Relaxed surfaces of NiV2O6 (P-1)

Miller indices refer to the conventional cell with roughly a = 4.8 Å, b = 7.1 Å, c = 8.8 Å, alpha = 102.2°, beta = 90.2°, gamma = 94.1°. A slab's termination, or an adsorbate's site, needn't be the most stable one. Unless it was free, the lattice is the bulk crystal's, which may come from another functional.

A (1-12) slab (12 Ni, 72 O and 24 V atoms, net moment 24 μB), relaxed in r2SCAN+U with the first 64 atoms held:
108
Lattice="8.2915 0 0 1.7732 11.2818 0 0 0 30.4883" pbc="T T F"
Ni 1.478 1.314 11.572
V 6.378 11.081 11.551
O 1.543 3.307 11.785
O 2.763 5.792 11.751
O 4.069 8.142 11.938
O 3.459 1.087 12.278
O 5.984 5.921 12.43
O 4.764 3.436 12.465
Ni 6.049 7.914 12.644
V 2.923 9.429 12.665
O 6.331 9.899 12.782
O 5.971 0.922 13.078
O 7.312 3.815 13.164
O 0.408 1.332 13.331
V 5.959 4.616 13.525
V 2.61 6.115 13.484
O 9.522 10.039 13.493
O 7.867 7.8 13.553
Ni 0.845 3.281 13.676
V 4.023 1.945 13.827
O 3.888 10.043 13.8
V 7.372 0.446 13.868
O 2.234 7.804 13.859
O 1.283 5.229 14.021
O 2.67 2.746 14.188
O 4.011 5.639 14.274
O 5.424 7.944 14.57
V 8.832 8.414 14.687
Ni 5.706 9.929 14.708
O 3.997 0.64 14.922
O 5.218 3.125 14.887
O 6.523 5.474 15.074
O 7.686 9.701 15.414
O 7.218 0.769 15.601
O 8.439 3.254 15.567
Ni 8.504 5.247 15.78
V 5.377 6.762 15.801
O 8.786 7.232 15.919
O 1.907 9.537 16.214
O 1.475 1.148 16.3
O 4.635 9.947 16.467
V 5.065 3.448 16.62
O 3.685 7.371 16.629
V 8.414 1.949 16.661
O 2.03 5.133 16.689
Ni 3.3 0.613 16.812
O 6.342 7.375 16.936
O 4.688 5.137 16.995
V 3.308 9.061 17.004
V 8.25 10.56 16.964
O 3.737 2.562 17.157
O 5.124 0.079 17.324
O 6.466 2.972 17.411
O 7.878 5.277 17.706
V 2.995 5.746 17.823
Ni 8.16 7.262 17.844
O 7.672 0.457 18.024
O 8.225 9.255 18.058
O 0.686 2.807 18.21
O 1.849 7.034 18.55
O 2.602 0.587 18.703
O 3.155 9.384 18.737
Ni 2.667 2.58 18.916
V 7.832 4.095 18.938
O 2.468 2.525 7.29
O 8.189 8.745 8.638
V 2.261 2.747 8.832
O 1.4 4.3 9.216
O 3.777 8.831 9.179
O 1.604 1.292 9.596
O 3.748 3.132 9.649
Ni 3.635 10.658 9.564
O 4.401 6.357 9.827
O 6.286 3.996 10.153
V 8.27 8.687 10.219
V 3.455 7.635 10.289
O 5.396 10.651 10.326
Ni 6.376 5.912 10.495
O 5.572 1.409 10.629
O 1.662 7.94 10.591
V 5.124 2.989 10.752
O 6.88 7.769 10.791
V 1.442 4.771 10.906
O 7.989 10.267 10.884
O 8.311 5.489 11.121
O 2.882 10.61 11.412
O 3.036 4.566 19.077
O 5.898 9.687 19.367
O 6.221 4.909 19.604
V 4.476 10.404 19.583
V 7.313 0.905 19.737
O 7.329 7.407 19.697
O 6.864 2.485 19.859
O 4.256 7.236 19.897
Ni 7.834 9.264 19.994
O 8.813 4.525 20.163
V 2.463 7.541 20.199
V 5.94 6.489 20.269
O 7.923 11.18 20.335
O 1.517 8.819 20.661
O 0.397 0.762 20.839
O 2.541 2.602 20.892
Ni 2.283 4.518 20.925
O 2.141 6.345 21.309
O 4.518 10.876 21.272
V 1.884 1.147 21.656
O 6.021 6.43 21.85
O 1.677 1.369 23.199
